Relaxed surfaces of Sn3InSb (C2/m)

Miller indices refer to the conventional cell with roughly a = 24.1 Å, b = 4.6 Å, c = 6.5 Å, beta = 105.8°. A slab's termination, or an adsorbate's site, needn't be the most stable one. Unless it was free, the lattice is the bulk crystal's, which may come from another functional.

A (100) slab (2 In, 2 Sb and 6 Sn atoms), relaxed in r2SCAN+rVV10 with the first 2 atoms held:
10
Lattice="4.6181 0 0 0 6.5418 0 0 0 23.6753" pbc="T T F"
Sb 2.309 2.538 11.813
In 0 0.88 11.874
Sn 0 0.479 6.808
Sn 2.309 1.855 7.796
Sn 2.309 4.164 9.451
Sn 0 5.881 9.496
Sn 2.309 4.09 14.215
Sn 0 5.756 14.162
In 2.309 1.847 15.938
Sb 0 0.416 16.757

A (100) slab (2 In, 2 Sb and 6 Sn atoms), relaxed in r2SCAN+rVV10 with the first 2 atoms held:
10
Lattice="4.6181 0 0 0 6.5418 0 0 0 23.6725" pbc="T T F"
Sn 2.309 3.995 11.799
Sn 0 5.625 11.909
Sn 0 5.959 6.946
Sn 2.309 4.462 7.774
In 2.309 2.297 9.498
Sb 0 0.661 9.552
Sn 0 0.83 14.171
Sn 2.309 2.456 14.187
In 2.309 4.633 15.933
Sb 0 6.077 16.704

A (001) slab (8 In, 8 Sb and 24 Sn atoms), relaxed in r2SCAN+rVV10 with the first 16 atoms held:
40
Lattice="9.2363 0 0 2.3091 12.0169 0 0 0 25.9863" pbc="T T F"
Sn 4.618 9.827 10.981
Sn 9.236 9.827 10.981
Sn 2.309 4.947 11.209
Sn 6.927 4.947 11.209
Sb 2.309 2.225 12.027
Sb 6.927 2.225 12.027
Sn 2.309 9.279 12.52
Sn 6.927 9.279 12.52
In 2.309 6.631 13.466
In 6.927 6.631 13.466
In 4.618 1.834 13.639
In 9.236 1.834 13.639
Sn 2.309 11.203 14.585
Sn 6.927 11.203 14.585
Sb 4.618 6.24 15.078
Sb 9.236 6.24 15.078
Sn 4.623 0.627 7.991
Sn 9.236 0.635 7.994
In 2.316 3.236 8.041
In 6.938 3.226 8.021
In 2.323 9.724 8.198
In 6.943 9.719 8.213
Sb 4.626 8.048 8.686
Sb 9.257 8.047 8.686
Sn 4.62 5.154 9.429
Sn 9.239 5.156 9.429
Sn 2.314 0.424 9.794
Sn 6.927 0.42 9.801
Sn 4.433 3.528 15.877
Sn 9.554 3.455 15.935
Sn 4.72 10.822 16.25
Sn 9.202 10.812 16.21
Sn 6.942 3.152 17.09
Sn 5.236 8.1 17.283
Sn 9.724 8.1 17.315
Sn 7.484 6.312 17.833
Sn 2.901 6.493 17.779
Sn 2.448 3.316 17.953
Sb 3.333 0.463 18.415
Sb 6.24 0.607 18.382

A (11-1) slab (6 In, 6 Sb and 18 Sn atoms), relaxed in r2SCAN+rVV10:
30
Lattice="8.0077 0 0 -4.0106 11.5655 0 0 0 22.9345" pbc="T T F"
Sn -0.715 10.41 6.682
Sb 3.426 3.343 6.89
Sn -0.698 5.728 7.142
Sn 7.273 1.203 7.831
In 3.194 8.013 7.84
In 0.881 3.55 8.098
Sn 4.638 5.6 8.101
Sn -3.271 10.378 8.054
Sn 4.471 1.03 8.186
Sb 0.386 8.152 8.151
Sn -3.399 10.462 10.92
Sn 4.742 1.192 11.028
Sb 0.793 3.465 10.995
Sn 4.677 5.702 10.98
In 0.553 8.088 11.011
In 6.125 3.474 11.924
Sb -2.123 8.098 11.94
Sn 1.936 10.37 11.907
Sn 2.069 1.1 12.014
Sn 2.001 5.86 11.955
Sn 2.207 10.532 14.749
Sb 6.292 3.41 14.783
Sn 2.04 5.962 14.833
In -2.211 8.012 14.836
Sn 1.941 1.184 14.881
In 3.484 3.549 15.095
Sn -0.595 10.359 15.104
Sn -0.632 5.834 15.792
Sb 3.252 8.219 16.044
Sn 7.394 1.153 16.253

A (40-1) slab (6 In, 6 Sb and 18 Sn atoms), relaxed in r2SCAN+rVV10 with the first 13 atoms held:
30
Lattice="4.6181 0 0 2.3091 15.1728 0 0 0 29.5757" pbc="T T F"
Sn 4.618 7.075 11.564
Sb 2.309 13.669 12.157
Sn 2.309 10.833 12.433
Sn 2.309 2.428 13.242
In 4.618 14.789 13.38
In 4.618 6.383 14.289
Sn 4.618 3.571 14.427
Sn 2.309 10.339 15.237
Sb 2.309 7.503 15.513
Sn 4.618 14.097 16.106
Sn 4.618 11.31 16.55
Sb 4.618 2.731 17.143
Sn 2.309 15.068 17.419
Sb 2.308 7.499 7.566
In 4.617 9.071 8.149
Sn 4.617 11.919 8.664
Sn 2.308 13.603 9.288
In 4.618 1.38 9.872
Sn 2.31 6.197 10.123
Sb 2.308 3.11 10.418
Sn 4.618 9.99 11.052
Sn 2.309 6.786 18.239
In 2.309 3.971 18.261
In 4.619 10.989 19.423
Sn 4.618 7.843 19.613
Sn 2.31 14.702 20.258
Sb 2.31 11.904 20.841
Sn 4.619 5.182 20.923
Sn 2.31 3.489 21.144
Sn 2.31 0.593 21.727

A (201) slab (6 In, 6 Sb and 18 Sn atoms), relaxed in r2SCAN+rVV10:
30
Lattice="4.6181 0 0 2.3091 15.1621 0 0 0 29.3415" pbc="T T F"
Sn 2.309 6.257 7.518
Sn 4.618 4.597 8.357
Sn 4.618 12.367 8.643
In 4.618 1.801 8.798
Sb 2.309 0.122 9.375
Sb 2.309 8.349 9.791
Sn 2.309 11.278 10.038
Sn 4.618 4.746 11.206
In 4.618 7.602 11.276
Sn 2.309 0.734 12.173
Sn 2.309 3.579 12.338
In 2.309 11.892 12.861
Sn 2.309 14.711 13.318
Sn 4.618 8.078 14.016
Sb 4.618 10.906 14.236
Sb 2.309 4.256 15.106
Sn 2.309 7.084 15.326
Sn 4.618 0.451 16.024
In 4.618 3.27 16.48
Sn 4.618 11.584 17.004
Sn 4.618 14.428 17.168
In 2.309 7.56 18.065
Sn 2.309 10.416 18.136
Sn 4.618 3.884 19.303
Sb 4.618 6.813 19.55
Sb 4.618 15.04 19.966
In 2.309 13.361 20.544
Sn 2.309 2.795 20.699
Sn 2.309 10.565 20.984
Sn 4.618 8.905 21.824

A (60-1) slab (6 In, 6 Sb and 18 Sn atoms), relaxed in r2SCAN+rVV10 with the first 10 atoms held:
30
Lattice="4.6181 0 0 2.3091 20.0376 0 0 0 23.0161" pbc="T T F"
Sn 2.309 13.31 10.946
Sn 4.618 9.453 11.04
Sb 4.618 17.255 11.003
Sn 4.618 1.296 11.076
In 2.309 5.387 11.106
Sn 2.309 2.697 11.94
In 2.309 18.644 11.91
Sb 4.618 6.776 12.013
Sn 4.618 14.577 11.976
Sn 2.309 10.721 12.07
Sn 4.618 3.753 6.826
Sb 4.618 11.562 6.942
Sn 2.309 15.456 7.136
Sn 2.309 7.472 7.867
In 4.618 19.556 8.008
In 2.309 12.738 8.106
Sb 4.618 1.204 8.227
Sn 4.618 9.075 8.23
Sn 4.618 16.74 8.165
Sn 2.309 4.721 8.255
Sb 2.309 2.788 14.79
Sn 4.618 14.955 14.786
Sn 2.309 19.309 14.761
Sn 4.618 7.29 14.851
In 2.309 11.292 14.91
In 4.618 4.475 15.008
Sn 2.309 16.558 15.149
Sn 2.309 8.574 15.881
Sb 4.618 12.468 16.074
Sn 2.309 0.24 16.19

A (71-2) slab (10 In, 10 Sb and 30 Sn atoms), relaxed in r2SCAN+rVV10:
50
Lattice="11.3183 0 0 3.7576 13.356 0 0 0 23.7569" pbc="T T F"
Sn 7.377 0.477 6.829
Sn 7.725 5.05 6.837
Sn 3.994 7.91 6.858
Sb 11.402 2.624 6.972
Sb 3.629 10.769 7.107
Sn 4.599 0.319 7.622
In 2.766 2.426 7.716
Sn 6.666 7.568 7.772
In 12.258 11.318 7.772
Sn 10.396 5.091 7.855
In 10.816 1.34 9.495
Sn 7.051 4.042 9.458
Sn 3.532 6.774 9.491
In 8.106 9.338 9.46
Sb 10.966 9.355 9.485
Sn 4.276 12.052 9.535
Sb 7.941 1.323 9.55
Sn 4.2 4.01 9.59
Sn 11.988 6.674 9.587
Sn 7.131 12.01 9.569
Sn 11.733 2.65 11.834
Sn 8.08 5.286 11.809
Sb 7.154 7.986 11.817
Sb 4.192 0.036 11.94
Sn 3.266 2.736 11.948
Sn 10.931 5.372 11.923
In 4.308 8.043 11.878
Sn 3.324 10.697 11.859
Sn 11.78 10.681 11.898
In 10.796 13.335 11.879
Sn 10.676 1.348 14.17
Sn 7.147 4.012 14.167
Sb 3.405 6.699 14.206
Sn 10.828 9.326 14.222
Sn 7.973 9.369 14.188
Sn 7.814 1.248 14.266
Sn 4.296 3.98 14.299
In 11.849 6.682 14.262
Sb 4.137 12.023 14.272
In 6.998 12.041 14.297
Sn 0.95 2.931 15.902
Sn 4.681 0.454 15.985
In 8.581 5.596 16.041
In 2.846 10.06 15.985
Sn 6.747 7.704 16.135
Sb 11.475 10.609 16.65
Sb 11.262 5.398 16.785
Sn 7.352 0.113 16.899
Sn 3.621 2.972 16.92
Sn 3.969 7.545 16.928

A (312) slab (10 In, 10 Sb and 30 Sn atoms), relaxed in r2SCAN+rVV10:
50
Lattice="11.3183 0 0 -3.7672 13.3492 0 0 0 23.7804" pbc="T T F"
Sn -0.173 8.387 6.802
Sn 0.165 3.509 6.855
Sb 3.933 6.191 6.869
Sn 3.496 11.053 6.86
Sb 11.113 0.631 7.153
Sn 8.395 8.418 7.692
In 8.417 0.122 7.822
Sn 2.868 3.743 7.763
In 6.584 6.247 7.788
Sn 0.83 10.913 7.84
In 3.232 7.257 9.448
Sn 4.21 9.945 9.429
In 4.318 2.05 9.518
Sn -0.34 4.586 9.505
Sb 0.342 7.35 9.487
Sn 7.068 10.102 9.534
Sb 7.158 1.992 9.612
Sn 8.108 4.689 9.615
Sn -3.264 12.789 9.618
Sn -0.421 12.754 9.562
Sn 4.224 6.054 11.816
Sn 0.473 11.279 11.829
Sn 3.313 11.325 11.765
Sb 3.37 3.336 11.912
In 0.513 3.376 11.906
In -0.512 8.64 11.874
Sb 7.95 8.68 11.868
Sn 8.007 0.691 12.015
Sn 10.847 0.737 11.952
Sn 7.096 5.962 11.964
Sn 4.252 1.914 14.246
Sn 3.212 7.328 14.166
Sb 4.162 10.025 14.168
Sn -3.344 12.611 14.219
Sn -0.502 12.577 14.162
Sb -0.34 4.666 14.293
In 8.087 4.759 14.333
Sn 0.341 7.431 14.275
In 7.001 9.966 14.262
Sn 7.11 2.071 14.351
Sn 10.49 1.103 15.941
In 4.736 5.769 15.992
Sn 8.452 8.274 16.017
In 2.903 11.895 15.958
Sn 2.924 3.599 16.088
Sb 0.207 11.385 16.627
Sn 7.824 0.963 16.921
Sb 7.387 5.825 16.911
Sn -0.164 8.508 16.925
Sn 0.174 3.629 16.978

A (110) slab (6 In, 6 Sb and 18 Sn atoms), relaxed in r2SCAN+rVV10:
30
Lattice="6.5418 0 0 -3.2792 11.7938 0 0 0 27.4971" pbc="T T F"
Sb 2.251 2.828 7.506
Sn 4.43 4.81 7.555
Sn 3.142 0.28 8.217
In 3.15 7.151 8.698
Sn -2.247 9.962 8.849
Sn 5.708 0.233 9.505
In 0.765 2.585 9.935
Sn -0.916 4.853 10.218
Sb 0.811 7.144 10.603
Sn -0.892 9.38 11.293
Sn 0.919 11.507 11.858
Sb 2.547 2.033 12.154
Sn 4.11 4.397 12.603
In 2.244 6.488 12.982
Sn 3.884 8.746 13.423
Sn 2.641 11.225 14.074
In 1.019 1.689 14.516
Sn -0.847 3.78 14.894
Sb 0.715 6.144 15.343
Sn -0.936 8.463 15.64
Sn 0.876 10.591 16.204
Sb 2.452 1.033 16.894
Sn 4.179 3.324 17.279
In 2.497 5.592 17.562
Sn 4.097 7.944 17.992
Sn 2.231 10.008 18.648
In 0.113 1.026 18.799
Sn 0.121 7.897 19.28
Sn 5.374 3.367 19.943
Sb 1.011 5.349 19.991
